Relaxed structures from a DFT study of a free-standing (001) film of 8 cation layers cut from tetragonal (P42/nmc) HfO2; indexed on a 3.6 × 3.6 × 5.2 Å cell, bare

They can include metastable forms, forms that only their symmetry keeps from distorting, and reference structures, such as a clean host or a free molecule. Many lattices were held, and may come from another functional. Learned potentials proposed many of the starting structures, and made any amorphous part.

A film (16 Hf and 32 O atoms), relaxed in r2SCAN+rVV10:
48
Lattice="5.0421 0 0 0 5.0421 0 0 0 34.1" pbc="T T F"
O 1.132 1.4 6.995
O 3.653 3.921 6.995
Hf 2.388 0.145 7.935
Hf 4.909 2.666 7.935
O 3.667 1.387 8.867
O 1.146 3.908 8.867
O 1.179 1.354 9.596
O 3.7 3.875 9.596
Hf 5.035 0.019 10.565
Hf 2.514 2.54 10.565
O 3.765 1.284 11.561
O 1.244 3.805 11.561
O 1.249 1.279 12.159
O 3.77 3.8 12.159
Hf 2.512 0.022 13.166
Hf 5.033 2.543 13.166
O 3.775 1.28 14.183
O 1.254 3.801 14.183
O 1.254 1.28 14.735
O 3.775 3.801 14.735
Hf 5.033 0.023 15.755
Hf 2.512 2.544 15.755
O 3.77 1.281 16.779
O 1.249 3.802 16.779
O 1.249 1.28 17.319
O 3.77 3.801 17.319
Hf 2.509 0.02 18.343
Hf 5.03 2.541 18.343
O 3.775 1.274 19.363
O 1.254 3.795 19.363
O 1.255 1.273 19.915
O 3.776 3.794 19.915
Hf 5.033 0.016 20.933
Hf 2.512 2.537 20.933
O 3.769 1.272 21.939
O 1.248 3.793 21.939
O 1.241 1.276 22.537
O 3.762 3.797 22.537
Hf 2.507 0.006 23.532
Hf 5.028 2.527 23.532
O 3.686 1.348 24.501
O 1.164 3.87 24.502
O 1.128 1.386 25.235
O 3.648 3.907 25.235
Hf 4.886 0.148 26.165
Hf 2.365 2.669 26.165
O 3.632 1.403 27.104
O 1.111 3.924 27.105
